Relaxed point defects in Al2CS (I-42d)

Each is one defect in a periodic cell, named by the atoms that it adds and removes. Nearby atoms may have rearranged, and its site needn't be the most stable one. Unless it was free, the lattice is the bulk crystal's, which may come from another functional.

Be in place of one Al atom (Al31BeC16S16, charge -1), loosely relaxed in r2SCAN:
64
Lattice="-10.0302 0 0 0 -10.0302 0 -5.0151 -5.0151 9.6797" pbc="T T T"
C -9.998 -9.959 0.046
S -7.551 -7.543 0.029
S -2.497 -2.503 0.005
C -5.015 -0.001 0.001
Be -9.259 -8.78 1.201
Al -4.127 -8.778 1.205
Al -5.922 -6.291 1.18
Al -0.838 -6.324 1.196
Al -9.145 -3.763 1.205
Al -4.125 -3.763 1.206
Al -5.922 -1.232 1.232
Al -0.839 -1.204 1.215
S -7.553 -10.009 2.382
S -2.511 -10.035 2.423
C -9.996 -7.601 2.366
C -5.015 -7.524 2.411
S -7.519 -5.019 2.418
S -2.494 -5.023 2.408
C -10.02 -2.502 2.415
C -5.015 -2.509 2.418
Al -3.759 -11.656 3.627
Al -8.749 -11.628 3.603
Al -11.262 -8.407 3.599
Al -6.289 -8.433 3.592
Al -8.78 -6.692 3.581
Al -3.756 -6.642 3.617
Al -11.272 -3.395 3.619
Al -6.268 -3.397 3.625
S -10.026 -10.037 4.842
S -5.01 -10.029 4.837
C -12.525 -7.526 4.829
C -7.516 -7.53 4.829
S -10.02 -5.028 4.825
S -5.009 -5.02 4.836
C -12.53 -2.512 4.835
C -7.518 -2.507 4.836
Al -11.644 -11.285 6.045
Al -6.628 -11.286 6.045
Al -8.404 -8.778 6.04
Al -3.387 -8.771 6.048
Al -11.649 -6.265 6.045
Al -6.634 -6.276 6.045
Al -8.403 -3.766 6.044
Al -3.389 -3.759 6.052
S -10.025 -12.54 7.258
S -5.011 -12.534 7.253
C -12.533 -10.033 7.256
C -7.515 -10.029 7.257
S -10.024 -7.521 7.258
S -5.006 -7.513 7.269
C -12.532 -5.012 7.262
C -7.511 -5.016 7.261
Al -6.248 -14.166 8.491
Al -11.306 -14.137 8.498
Al -13.763 -10.942 8.487
Al -8.772 -10.915 8.465
Al -11.284 -9.142 8.467
Al -6.259 -9.146 8.472
Al -13.795 -5.85 8.509
Al -8.771 -5.898 8.474
S -7.526 -12.538 9.669
C -15.035 -10.04 9.676
C -10.029 -10.032 9.674
S -12.535 -7.522 9.676

Be in place of one Al atom (Al31BeC16S16, charge +1), loosely relaxed in r2SCAN:
64
Lattice="-10.0302 0 0 0 -10.0302 0 -5.0151 -5.0151 9.6797" pbc="T T T"
S -2.489 -7.516 0.006
C -4.964 -4.956 0.012
C -0.019 -5.048 0.028
S -2.406 -2.407 0.014
C -5.043 -0.007 0.01
Al -4.138 -8.765 1.175
Al -9.149 -3.754 1.18
Al -4.062 -3.671 1.219
Al -5.939 -1.226 1.244
Al -0.706 -1.055 1.241
Al -0.844 -6.326 1.264
Al -5.705 -6.075 1.384
Be -9.103 -8.719 1.702
S -2.468 -9.998 2.372
C -5.018 -7.531 2.415
S -7.522 -5.042 2.384
S -2.492 -5.014 2.434
C -9.99 -2.453 2.377
C -5.024 -2.481 2.431
S -7.573 -10.009 2.489
C -10.039 -7.546 2.527
Al -3.748 -11.625 3.616
Al -6.288 -8.398 3.643
Al -6.277 -3.381 3.638
Al -11.265 -3.35 3.583
Al -8.773 -11.641 3.655
Al -11.287 -8.439 3.683
Al -3.748 -6.662 3.656
Al -8.785 -6.643 3.678
C -12.516 -12.517 4.806
S -5.014 -10.012 4.826
S -10.009 -4.982 4.819
S -5.023 -5.03 4.821
S -10.042 -10.054 4.899
C -2.533 -7.587 4.867
C -7.513 -7.511 4.871
C -7.548 -2.519 4.851
Al -6.67 -11.255 6.008
Al -11.609 -6.309 5.979
Al -3.366 -3.784 5.96
Al -11.657 -11.313 6.078
Al -8.411 -8.762 6.072
Al -3.408 -8.826 6.094
Al -6.641 -6.253 6.065
Al -8.433 -3.753 6.076
S -5.055 -12.508 7.101
C -12.503 -5.056 7.136
C -12.564 -10.107 7.335
C -7.522 -10.026 7.267
S -10.03 -7.53 7.275
S -5.026 -7.525 7.285
C -7.518 -4.999 7.283
S -10.097 -12.548 7.357
Al -13.722 -5.952 8.333
Al -6.251 -14.031 8.373
Al -13.924 -10.993 8.444
Al -11.345 -14.272 8.46
Al -8.761 -10.916 8.478
Al -11.304 -9.155 8.498
Al -6.283 -9.152 8.501
Al -8.773 -5.889 8.486
C -14.784 -14.761 9.54
S -13.406 -13.379 9.563
S -12.543 -7.508 9.668

Be in place of one Al atom (Al31BeC16S16, atomic moments summing to 0.6 μB), loosely relaxed in r2SCAN:
64
Lattice="-10.0302 0 0 0 -10.0302 0 -5.0151 -5.0151 9.6797" pbc="T T T"
C -9.994 -9.974 0.014
S -7.574 -7.554 0.024
Be -9.263 -8.791 1.221
Al -4.128 -8.783 1.197
Al -5.923 -6.298 1.185
Al -0.84 -6.312 1.181
Al -9.14 -3.768 1.196
Al -4.123 -3.771 1.207
Al -5.927 -1.235 1.219
Al -0.83 -1.218 1.232
S -7.58 -10.01 2.361
S -2.492 -10.033 2.409
C -9.996 -7.601 2.355
C -5.014 -7.532 2.403
S -7.522 -5.026 2.409
S -2.487 -5.029 2.4
C -10.008 -2.511 2.414
C -5.017 -2.511 2.405
Al -3.759 -11.663 3.62
Al -8.747 -11.635 3.607
Al -11.251 -8.431 3.616
Al -6.295 -8.438 3.578
Al -8.787 -6.674 3.596
Al -3.753 -6.649 3.606
Al -11.27 -3.402 3.613
Al -6.265 -3.403 3.623
S -10.017 -10.041 4.842
S -5.012 -10.034 4.817
C -12.518 -7.529 4.819
C -7.521 -7.536 4.817
S -10.018 -5.029 4.826
S -5.008 -5.027 4.824
C -12.527 -2.516 4.823
C -7.513 -2.51 4.832
Al -11.641 -11.295 6.04
Al -6.626 -11.286 6.038
Al -8.401 -8.781 6.045
Al -3.387 -8.785 6.03
Al -11.645 -6.274 6.043
Al -6.632 -6.279 6.033
Al -8.401 -3.763 6.042
Al -3.388 -3.767 6.038
S -5.002 -12.534 7.237
C -12.53 -10.039 7.244
S -5.011 -7.525 7.246
S -10.027 -12.545 7.257
C -7.512 -10.034 7.252
S -10.018 -7.523 7.256
C -12.534 -5.016 7.252
C -7.507 -5.021 7.253
Al -11.308 -14.149 8.492
Al -6.243 -14.135 8.464
Al -13.767 -10.94 8.474
Al -8.768 -10.926 8.458
Al -11.282 -9.146 8.455
Al -6.259 -9.149 8.468
Al -13.792 -5.895 8.473
Al -8.769 -5.899 8.474
S -7.517 -12.545 9.667
C -15.031 -10.039 9.665
C -10.028 -10.039 9.664
S -12.535 -7.53 9.667
S -7.497 -7.51 9.677
C -10.031 -5.019 9.674

Li in place of one Al atom (Al31C16LiS16, atomic moments summing to 1 μB), relaxed in r2SCAN:
64
Lattice="-10.0302 0 0 0 -10.0302 0 -5.0151 -5.0151 9.6797" pbc="T T T"
C -5.005 -10.031 0.004
S -7.524 -7.507 0.01
Li -9.165 -8.78 1.22
Al -4.123 -8.777 1.204
Al -5.902 -6.289 1.176
Al -0.904 -6.226 1.168
Al -9.129 -3.763 1.204
Al -4.128 -3.762 1.206
Al -0.897 -1.294 1.246
Al -5.9 -1.236 1.236
S -7.52 -10.053 2.407
S -2.483 -10.027 2.425
C -5.005 -7.525 2.408
S -7.503 -5.009 2.417
S -2.506 -5.012 2.42
C -10.01 -2.523 2.431
C -5 -2.511 2.418
C -10.162 -7.344 2.576
Al -3.755 -11.662 3.633
Al -8.734 -11.643 3.607
Al -6.278 -8.44 3.584
Al -3.768 -6.64 3.627
Al -11.272 -3.394 3.634
Al -6.253 -3.39 3.629
Al -11.316 -8.444 3.697
Al -8.733 -6.587 3.673
S -10.014 -10.036 4.835
S -5 -10.038 4.83
C -7.496 -7.537 4.828
S -10.033 -5.005 4.849
S -5.003 -5.014 4.843
C -12.525 -2.509 4.841
C -7.509 -2.512 4.839
C -2.529 -7.511 4.865
Al -6.623 -11.283 6.035
Al -8.393 -8.776 6.041
Al -6.625 -6.272 6.03
Al -8.414 -3.751 6.036
Al -11.64 -11.289 6.055
Al -3.4 -8.79 6.055
Al -11.639 -6.269 6.059
Al -3.378 -3.761 6.052
C -7.508 -10.032 7.248
S -5.018 -7.535 7.242
C -7.544 -5.03 7.226
S -10.018 -12.537 7.26
S -4.999 -12.535 7.26
C -12.526 -10.031 7.253
S -10.018 -7.526 7.251
C -12.513 -5.006 7.263
Al -6.3 -14.127 8.393
Al -13.75 -5.959 8.414
Al -11.296 -14.133 8.506
Al -13.749 -10.929 8.486
Al -8.769 -10.91 8.453
Al -11.27 -9.15 8.459
Al -6.257 -9.145 8.456
Al -8.781 -5.899 8.464
C -5.141 -5.193 9.515
S -7.501 -12.542 9.666
C -15.027 -10.019 9.66
C -10.014 -10.03 9.67
S -12.518 -7.533 9.675
S -7.517 -7.526 9.672

Li in place of one Al atom (Al31C16LiS16, charge -1, atomic moments summing to 0.5 μB), loosely relaxed in r2SCAN:
64
Lattice="-10.0302 0 0 0 -10.0302 0 -5.0151 -5.0151 9.6797" pbc="T T T"
C -10.016 -5.016 0.003
S -7.51 -2.518 0.004
C -5.005 -0.002 0.002
Li -9.089 -8.754 1.23
Al -4.12 -8.773 1.204
Al -5.906 -6.284 1.172
Al -0.836 -6.283 1.245
Al -9.139 -3.774 1.226
Al -4.124 -3.762 1.217
Al -5.896 -1.237 1.241
Al -0.912 -1.272 1.272
S -7.496 -10.075 2.408
S -2.504 -10.022 2.44
C -5.01 -7.521 2.409
S -7.502 -5.015 2.426
S -2.524 -4.992 2.41
C -10.018 -2.516 2.443
C -5.001 -2.512 2.423
C -10.091 -7.454 2.49
Al -3.757 -11.656 3.634
Al -8.743 -11.628 3.62
Al -6.298 -8.431 3.579
Al -11.275 -8.35 3.642
Al -8.804 -6.663 3.613
Al -3.758 -6.635 3.622
Al -11.278 -3.407 3.644
Al -6.263 -3.39 3.623
C -12.529 -12.534 4.848
S -10.029 -10.032 4.839
S -5.008 -10.03 4.836
C -7.516 -7.53 4.823
S -5.012 -5.013 4.845
C -7.509 -2.509 4.843
C -2.532 -7.516 4.861
S -10.016 -4.985 4.867
Al -6.627 -11.281 6.042
Al -8.402 -8.782 6.031
Al -3.396 -8.781 6.049
Al -11.638 -6.261 6.033
Al -6.649 -6.271 6.023
Al -8.421 -3.747 6.038
Al -11.638 -11.277 6.052
Al -3.38 -3.761 6.054
S -5.034 -7.537 7.248
C -7.548 -5.024 7.229
S -10.01 -12.527 7.255
S -5 -12.538 7.263
C -12.533 -10.024 7.257
C -7.511 -10.027 7.254
S -10.021 -7.523 7.252
C -12.509 -5.01 7.257
Al -6.321 -14.119 8.404
Al -13.745 -5.961 8.406
Al -11.281 -14.131 8.489
Al -13.751 -10.926 8.498
Al -8.767 -10.912 8.463
Al -6.258 -9.16 8.478
Al -11.273 -9.146 8.462
Al -8.784 -5.899 8.462
C -5.161 -5.22 9.495
S -12.495 -12.522 9.646
S -7.511 -12.534 9.675
C -10.013 -10.019 9.672
S -7.516 -7.521 9.675

Li in place of one Al atom (Al63C32LiS32, charge -2), relaxed in r2SCAN:
128
Lattice="0 -10.0302 -9.6797 -10.0302 0 -9.6797 10.0302 0 -9.6797" pbc="T T T"
Al -1.249 -8.358 -25.403
Al -3.401 -8.771 -22.979
Al 1.627 -8.783 -23.005
Al -1.625 -6.258 -22.994
C -7.515 -10.028 -21.773
S -5.011 -7.529 -21.773
S 0.004 -7.522 -21.781
Al -1.252 -9.144 -20.569
Al 3.775 -9.148 -20.575
Al -3.766 -5.895 -20.573
Al 1.252 -5.89 -20.574
Al -1.257 -4.11 -20.573
Al -6.307 -9.119 -20.524
S -7.491 -7.496 -19.36
S -2.505 -7.522 -19.356
S 2.51 -7.522 -19.363
C -0.001 -5.006 -19.36
S -2.52 -2.52 -19.344
Li -9.163 -8.772 -18.156
Al 5.93 -8.776 -18.15
Al -5.917 -6.285 -18.184
Al -4.128 -3.759 -18.158
Al 0.887 -3.732 -18.165
Al -0.836 -1.216 -18.161
Al -4.146 -8.775 -18.149
Al 0.889 -8.776 -18.149
Al -0.882 -6.258 -18.148
Al 4.141 -6.27 -18.148
C -5.02 -7.517 -16.942
C 0.004 -7.519 -16.938
C 5.024 -7.525 -16.939
C 9.97 -7.438 -16.852
S -7.508 -5.011 -16.929
S -2.504 -5.012 -16.931
S 2.508 -5.016 -16.948
C -5.01 -2.506 -16.936
C 0.014 -2.497 -16.933
C 5.019 -2.513 -16.938
S -2.502 0 -16.927
Al -6.31 -8.433 -15.774
Al 1.291 -1.587 -15.755
Al -1.253 -8.409 -15.73
Al 3.773 -8.405 -15.725
Al -8.798 -6.661 -15.735
Al -3.77 -6.641 -15.733
Al 1.262 -6.634 -15.728
Al 6.285 -6.631 -15.736
Al -6.268 -3.394 -15.734
Al -1.238 -3.374 -15.734
Al 3.762 -3.386 -15.73
Al -3.746 -1.613 -15.739
S -5.012 -10.023 -14.53
C -7.515 -7.524 -14.52
C -2.51 -7.523 -14.522
C 2.513 -7.523 -14.516
C 7.501 -7.518 -14.495
S -10.021 -4.998 -14.499
S -5.008 -5.012 -14.517
S 0 -5.014 -14.523
S 5.011 -5.016 -14.522
C -7.515 -2.506 -14.515
C -2.502 -2.506 -14.516
C 2.507 -2.511 -14.517
C 7.521 -2.513 -14.523
S -5.016 -0.006 -14.517
S -0.002 0 -14.517
Al -3.402 -8.785 -13.322
Al 1.626 -8.772 -13.293
Al -6.64 -6.271 -13.318
Al -1.614 -6.28 -13.304
Al 3.397 -6.269 -13.299
Al -8.416 -3.762 -13.31
Al -3.383 -3.763 -13.308
Al 1.629 -3.762 -13.31
Al 6.637 -3.764 -13.311
Al 3.398 -1.251 -13.322
Al -6.64 -1.249 -13.299
Al -1.615 -1.242 -13.313
S -5.015 -7.518 -12.104
S -0.001 -7.523 -12.102
C -7.515 -5.015 -12.1
C -2.501 -5.019 -12.097
C 2.507 -5.011 -12.101
C 7.521 -5.011 -12.096
S -5.009 -2.51 -12.102
S 0 -2.51 -12.097
S 5.011 -2.507 -12.102
C -2.51 0 -12.092
C 2.514 0 -12.1
C 7.5 -0.007 -12.124
Al -1.249 -9.199 -10.898
Al -3.748 -5.911 -10.877
Al 1.29 -5.935 -10.865
Al -6.267 -4.128 -10.884
Al -1.237 -4.149 -10.883
Al 3.764 -4.136 -10.891
Al -8.802 -0.865 -10.886
Al -3.773 -0.88 -10.885
Al 1.26 -0.888 -10.892
Al 6.282 -0.894 -10.886
C 9.969 -0.087 -9.765
S -2.501 -7.528 -9.694
C -5.01 -5.016 -9.679
C 0.015 -5.026 -9.681
C 5.02 -5.01 -9.679
S -7.511 -2.511 -9.692
S -2.504 -2.51 -9.689
S 2.509 -2.507 -9.675
C -5.021 -0.004 -9.672
C 0.004 -0.003 -9.677
C 5.024 0.001 -9.678
Al -0.836 -6.311 -8.457
Al -4.128 -3.762 -8.46
Al 0.889 -3.788 -8.454
Al -0.882 -1.266 -8.472
Al 4.142 -1.255 -8.472
Al -5.92 -1.238 -8.434
S -2.518 -5.005 -7.279
C 0.001 -2.516 -7.256
S -7.496 -0.021 -7.261
S -2.504 0 -7.265
S 2.51 -0.001 -7.258
Al -1.258 -3.414 -6.049
Al -3.765 -1.63 -6.048
Al 1.253 -1.632 -6.045
S 0.004 0 -4.84
Al -1.626 -1.264 -3.628
S 0.007 -2.526 -2.447

Mg in place of one Al atom (Al63C32MgS32, charge -1), relaxed in r2SCAN:
128
Lattice="0 -10.0302 -9.6797 -10.0302 0 -9.6797 10.0302 0 -9.6797" pbc="T T T"
S -2.5 -10.027 -26.614
Al -1.265 -8.363 -25.39
S 0 -10.026 -24.203
S -0.004 -4.993 -24.172
Al -3.404 -8.773 -22.974
Al 1.622 -8.778 -22.995
Al -1.632 -6.264 -22.987
S -0.002 -7.522 -21.78
Al -6.278 -9.141 -20.559
Al -1.253 -9.144 -20.568
Al 3.765 -9.148 -20.572
Al -3.766 -5.896 -20.569
Al 1.252 -5.897 -20.573
Al -1.257 -4.125 -20.574
S -2.507 -7.521 -19.36
S 2.508 -7.524 -19.362
C -0.002 -5.013 -19.36
Al -5.899 -6.27 -18.166
Al 4.134 -6.272 -18.15
Al -4.13 -3.757 -18.153
Al 0.887 -3.752 -18.156
Al -0.882 -1.27 -18.175
Mg -9.156 -8.776 -18.149
Al -4.137 -8.775 -18.148
Al 0.887 -8.777 -18.149
Al 5.916 -8.777 -18.149
Al -0.884 -6.266 -18.149
C -5.015 -7.518 -16.939
C 0.001 -7.523 -16.938
C 5.017 -7.525 -16.939
C 9.962 -7.418 -16.851
S -7.515 -5.011 -16.935
S -2.506 -5.015 -16.939
S 2.509 -5.018 -16.942
S 7.499 -4.999 -16.937
C -5.011 -2.504 -16.935
C 0.002 -2.51 -16.936
C 5.02 -2.519 -16.938
S 2.571 -0.047 -16.899
Al -6.281 -8.413 -15.739
Al -1.255 -8.41 -15.73
Al 3.764 -8.408 -15.726
Al -8.798 -6.628 -15.708
Al -3.762 -6.639 -15.731
Al 1.258 -6.637 -15.729
Al 6.266 -6.635 -15.725
Al -6.268 -3.392 -15.733
Al -1.248 -3.39 -15.728
Al 3.761 -3.392 -15.729
Al -3.749 -1.614 -15.736
Al 1.268 -1.617 -15.738
C -7.52 -7.518 -14.513
C -2.507 -7.523 -14.519
C 2.509 -7.523 -14.516
C 7.494 -7.518 -14.493
S -5.011 -5.014 -14.518
S 0.002 -5.018 -14.518
S 5.009 -5.014 -14.518
C -7.519 -2.509 -14.517
C -2.504 -2.506 -14.516
C 2.506 -2.515 -14.515
C 7.516 -2.512 -14.52
S -5.013 -0.001 -14.518
Al -3.405 -8.783 -13.325
Al 1.623 -8.778 -13.303
Al -6.637 -6.269 -13.307
Al -1.616 -6.277 -13.303
Al 3.392 -6.266 -13.304
Al -8.413 -3.763 -13.309
Al -3.386 -3.764 -13.309
Al 1.624 -3.763 -13.31
Al 6.633 -3.763 -13.31
Al -6.637 -1.253 -13.309
Al 3.391 -1.255 -13.315
Al -1.617 -1.245 -13.314
S -5.014 -7.524 -12.101
S 0.001 -7.529 -12.095
S 5.017 -7.522 -12.1
C -7.519 -5.013 -12.097
C -2.504 -5.019 -12.097
C 2.506 -5.008 -12.101
C 7.516 -5.012 -12.096
S -5.01 -2.51 -12.1
S 0.001 -2.507 -12.101
S 5.009 -2.51 -12.104
C -7.52 -0.005 -12.1
C -2.507 -0.001 -12.095
C 2.507 -0.001 -12.1
C 7.494 -0.006 -12.123
Al -1.263 -9.194 -10.908
Al -3.752 -5.911 -10.882
Al 1.268 -5.906 -10.88
Al -6.266 -4.131 -10.885
Al -1.246 -4.135 -10.89
Al 3.763 -4.131 -10.891
Al -8.8 -0.897 -10.91
Al -3.763 -0.884 -10.887
Al 1.255 -0.888 -10.89
Al 6.264 -0.89 -10.894
C 9.963 -0.106 -9.763
S -2.5 -7.529 -9.686
S 2.572 -7.476 -9.72
C -5.011 -5.02 -9.68
C 0.003 -5.013 -9.678
C 5.02 -5.005 -9.678
S -7.516 -2.514 -9.684
S -2.506 -2.51 -9.681
S 2.51 -2.506 -9.678
S 7.499 -2.526 -9.683
C -5.015 -0.004 -9.675
C 0.001 -0.002 -9.677
C 5.017 0.001 -9.677
Al -4.13 -3.766 -8.465
Al 0.888 -3.769 -8.461
Al -5.899 -1.254 -8.453
Al -0.885 -1.26 -8.47
Al 4.135 -1.254 -8.469
Al -0.881 -6.256 -8.443
C -0.001 -2.51 -7.255
S -2.507 -0.003 -7.261
S 2.508 0 -7.259
Al -3.765 -1.629 -6.051
Al -1.258 -3.399 -6.046
Al 1.254 -1.626 -6.045
S -5.014 -0.002 -4.841
S -0.002 -0.002 -4.841
Al -1.633 -1.259 -3.632
S -0.004 -2.532 -2.449

Mg in place of one Al atom (Al63C32MgS32, atomic moments summing to 0.5 μB), relaxed in r2SCAN:
128
Lattice="0 -10.0302 -9.6797 -10.0302 0 -9.6797 10.0302 0 -9.6797" pbc="T T T"
S -2.514 -10.024 -26.604
Al -1.279 -8.379 -25.376
S -0.003 -10.026 -24.203
Al -3.401 -8.776 -22.974
Al 1.621 -8.779 -22.994
Al -1.63 -6.264 -22.981
C 2.505 -10.028 -21.777
S -0.001 -7.521 -21.781
Al -6.25 -9.139 -20.571
Al -1.252 -9.145 -20.568
Al 3.758 -9.144 -20.568
Al -3.762 -5.897 -20.568
Al 1.252 -5.899 -20.57
Al -1.252 -4.134 -20.565
C 5.011 -10.029 -19.355
S -2.506 -7.519 -19.36
S 2.505 -7.522 -19.359
C 0.001 -5.013 -19.355
C 5.012 -5.017 -19.359
Al -4.13 -8.776 -18.15
Al -5.897 -6.271 -18.16
Mg -9.12 -8.77 -18.137
Al 0.883 -8.777 -18.149
Al 5.896 -8.775 -18.148
Al -0.884 -6.27 -18.148
Al 4.129 -6.269 -18.149
Al -4.134 -3.761 -18.14
Al 0.885 -3.757 -18.148
Al -0.934 -1.287 -18.101
C -5.014 -7.522 -16.941
C 0 -7.523 -16.937
C 5.014 -7.521 -16.936
C 9.94 -7.432 -16.864
S -2.506 -5.013 -16.939
S 2.506 -5.014 -16.939
S 7.502 -5.002 -16.936
C 0.003 -2.513 -16.921
C 5.022 -2.519 -16.937
S 2.56 -0.058 -16.917
Al -6.276 -8.412 -15.74
Al -1.257 -8.407 -15.732
Al 3.759 -8.407 -15.728
Al -8.786 -6.633 -15.72
Al -3.764 -6.634 -15.735
Al 1.255 -6.638 -15.73
Al 6.262 -6.632 -15.722
Al -6.275 -3.399 -15.735
Al -1.254 -3.398 -15.715
Al 3.763 -3.391 -15.726
Al -3.764 -1.625 -15.724
Al 1.267 -1.621 -15.721
S 0.001 -10.029 -14.519
C -7.524 -7.523 -14.521
C -2.51 -7.519 -14.523
C 2.506 -7.522 -14.515
C 7.494 -7.514 -14.49
S -5.017 -5.014 -14.523
S 0.001 -5.02 -14.516
S 5.009 -5.011 -14.514
S 10.026 -5.001 -14.505
C -7.523 -2.51 -14.519
C -2.511 -2.508 -14.512
C 2.51 -2.513 -14.509
C 7.52 -2.512 -14.52
Al -3.416 -8.77 -13.332
Al 1.628 -8.781 -13.309
Al -6.641 -6.269 -13.314
Al -1.628 -6.266 -13.312
Al 3.39 -6.265 -13.305
Al -8.406 -3.767 -13.314
Al -3.396 -3.764 -13.307
Al 1.626 -3.76 -13.306
Al 6.636 -3.762 -13.309
Al -6.625 -1.257 -13.32
Al 3.389 -1.251 -13.309
Al -1.622 -1.249 -13.31
S -5.023 -7.52 -12.102
S 0.004 -7.522 -12.099
S 5.022 -7.52 -12.104
C -7.524 -5.015 -12.099
C -2.509 -5.016 -12.098
C 2.509 -5.006 -12.099
C 7.521 -5.007 -12.092
S -5.016 -2.51 -12.1
S -0.002 -2.506 -12.101
S 5.014 -2.505 -12.103
S 10.019 -2.511 -12.11
C -7.503 0 -12.106
C -2.507 -0.001 -12.094
C 7.49 -0.005 -12.126
Al -1.309 -9.103 -10.948
Al -3.767 -5.898 -10.893
Al 1.267 -5.894 -10.882
Al -6.268 -4.133 -10.891
Al -1.251 -4.131 -10.892
Al 3.764 -4.125 -10.891
Al -8.743 -0.934 -10.941
Al -3.756 -0.891 -10.886
Al 1.251 -0.885 -10.89
Al 6.254 -0.885 -10.893
C 9.9 -0.153 -9.816
S -2.513 -7.519 -9.682
S 2.563 -7.492 -9.733
C 0 -5.013 -9.681
C 5.022 -5.005 -9.679
S -7.519 -2.513 -9.681
S -2.506 -2.512 -9.681
S 2.508 -2.505 -9.681
S 7.513 -2.51 -9.684
C -5.006 -0.005 -9.677
C -0.001 -0.001 -9.677
Al -0.898 -6.245 -8.458
Al -4.131 -3.764 -8.468
Al 0.886 -3.765 -8.466
Al -5.884 -1.259 -8.46
Al -0.886 -1.26 -8.472
Al 4.128 -1.256 -8.468
S 2.509 -5.017 -7.263
C -0.001 -2.509 -7.258
C 5.013 -2.506 -7.254
S -2.506 -0.002 -7.261
S 2.505 0 -7.259
Al -1.256 -3.396 -6.051
Al -3.76 -1.628 -6.054
Al 1.255 -1.627 -6.051
S -5.016 -0.001 -4.845
S 5.016 0.001 -4.842
Al -1.631 -1.25 -3.645

N in place of one S atom (Al32C16NS15, charge +1), relaxed in r2SCAN:
64
Lattice="-10.0302 0 0 0 -10.0302 0 -5.0151 -5.0151 9.6797" pbc="T T T"
C -5 -10.028 0.007
S -7.532 -7.547 0.01
S -2.49 -7.524 0.002
C -0.035 -5.051 0.024
Al -9.167 -8.778 1.239
Al -4.075 -8.768 1.237
Al -5.904 -6.284 1.189
Al -9.134 -3.791 1.174
Al -4.132 -3.776 1.208
Al -5.873 -1.272 1.216
Al -0.877 -1.235 1.201
Al -0.897 -6.299 1.277
S -7.537 -10.045 2.441
C -5.02 -7.527 2.393
S -7.509 -5.019 2.415
S -2.505 -4.995 2.442
C -10.014 -2.51 2.389
C -4.98 -2.508 2.431
S -2.429 -10.017 2.478
C -10.039 -7.566 2.499
Al -8.59 -1.81 3.451
Al -3.71 -11.628 3.621
Al -6.235 -8.409 3.623
Al -8.75 -6.648 3.633
Al -3.791 -6.624 3.602
Al -11.247 -3.367 3.646
Al -6.197 -3.436 3.642
Al -11.207 -8.416 3.866
C -12.426 -12.415 4.848
S -5.019 -10.044 4.82
C -7.491 -7.541 4.826
C -2.617 -7.513 4.83
C -7.497 -2.542 4.831
S -10.026 -5.032 4.851
S -4.982 -4.994 4.867
N -10.293 -9.363 5.418
Al -8.369 -8.917 5.9
Al -6.602 -11.313 6.03
Al -11.547 -11.025 6.006
Al -11.747 -6.258 5.983
Al -8.432 -3.759 6.048
Al -3.469 -8.763 6.074
Al -6.63 -6.294 6.057
Al -3.295 -3.671 6.052
S -10.321 -8.084 6.738
S -5.003 -12.561 7.234
S -10.014 -12.479 7.223
C -7.504 -10.068 7.22
C -7.51 -5.004 7.246
C -12.646 -10.052 7.287
S -5.036 -7.512 7.299
C -12.503 -5 7.254
Al -11.252 -14.133 8.449
Al -6.272 -9.176 8.45
Al -6.228 -14.134 8.454
Al -13.841 -10.964 8.486
Al -8.766 -10.917 8.452
Al -11.37 -9.243 8.501
Al -13.774 -5.88 8.461
Al -8.614 -5.755 8.607
C -15.034 -15.038 9.674
C -10.029 -10.039 9.67
S -12.5 -7.512 9.654
S -7.546 -7.532 9.652
